Relaxed structures: Si0.53125Ge0.46875/Si0.09375Ge0.90625 on Si0.25Ge0.75(001)

Each layer is strained to the substrate's lattice, and an alloy is one quasirandom cell.

A superlattice of the two layers (Ge63Si33), relaxed in r2SCAN:
96
Lattice="7.9139 0 0 0 7.9139 0 0 0 33.3753" pbc="T T T"
Ge 0.02 0.012 0.711
Ge 0.027 3.944 0.696
Si 3.93 3.956 0.672
Si 3.937 7.913 0.71
Si 2.006 0.006 2.071
Si 2.015 3.949 2.054
Ge 5.898 3.956 2.067
Ge 5.907 7.913 2.096
Si 2.017 1.984 3.392
Si 1.97 5.928 3.38
Si 5.945 5.925 3.45
Si 5.899 1.986 3.451
Si 0.019 5.906 4.74
Ge 0.017 2.008 4.753
Si 3.941 1.981 4.783
Ge 3.938 5.933 4.788
Si 3.926 0.029 6.131
Si 3.926 3.928 6.132
Si 0.032 3.988 6.128
Ge 0.032 7.881 6.127
Si 2.009 0.001 7.498
Ge 5.904 0 7.5
Si 1.983 3.958 7.474
Ge 5.932 3.958 7.474
Ge 1.959 1.986 8.859
Ge 5.954 1.986 8.92
Ge 2.023 5.929 8.859
Ge 5.892 5.929 8.92
Si 0.018 1.981 10.264
Ge 3.937 1.989 10.32
Ge 0.018 5.935 10.262
Si 3.938 5.927 10.317
Ge 0.035 0.031 11.651
Ge 0.033 3.927 11.66
Si 3.926 3.989 11.681
Si 3.924 7.884 11.653
Ge 5.908 0 13.021
Ge 5.916 3.959 13.05
Si 2.006 7.912 13.034
Si 1.999 3.961 13.05
Si 2.016 1.973 14.359
Si 5.903 1.966 14.404
Si 1.954 5.943 14.372
Si 5.964 5.95 14.406
Ge 0.014 1.945 15.722
Si 3.948 1.971 15.728
Ge 3.954 5.944 15.728
Si 0.007 5.971 15.744
Ge 3.93 0.03 17.14
Ge 3.958 3.927 17.112
Ge 0.001 3.978 17.1
Si 0.027 7.897 17.127
Si 1.95 0.001 18.504
Ge 5.966 0.028 18.518
Ge 5.94 3.929 18.539
Ge 1.976 3.956 18.523
Ge 1.966 1.947 19.911
Si 5.946 1.974 19.928
Ge 5.936 5.94 19.928
Ge 1.977 5.967 19.909
Ge 3.981 1.97 21.312
Ge 7.888 1.974 21.33
Ge 0.003 5.939 21.345
Ge 3.953 5.944 21.345
Ge 3.961 0.007 22.764
Ge 7.909 0.003 22.765
Ge 3.957 3.95 22.759
Ge 7.913 3.953 22.759
Ge 1.977 0.005 24.184
Ge 5.936 0 24.189
Ge 1.973 3.952 24.189
Ge 5.941 3.957 24.195
Ge 1.972 1.974 25.615
Ge 5.942 1.969 25.619
Ge 1.973 5.939 25.614
Ge 5.941 5.944 25.619
Ge 3.955 1.973 27.028
Ge 3.959 5.94 27.033
Ge 0.002 1.947 27.059
Ge 7.912 5.966 27.064
Ge 3.964 3.953 28.443
Si 0.019 0.004 28.474
Ge 3.935 0.003 28.465
Ge 7.906 3.952 28.457
Si 1.956 0 29.828
Ge 5.957 0.026 29.863
Ge 5.928 3.93 29.892
Ge 1.984 3.956 29.856
Ge 1.984 1.943 31.237
Ge 1.979 5.97 31.237
Si 5.926 1.969 31.276
Ge 5.931 5.943 31.28
Ge 7.895 1.972 32.636
Ge 3.971 1.962 32.683
Ge 0.011 5.941 32.675
Ge 3.942 5.95 32.698
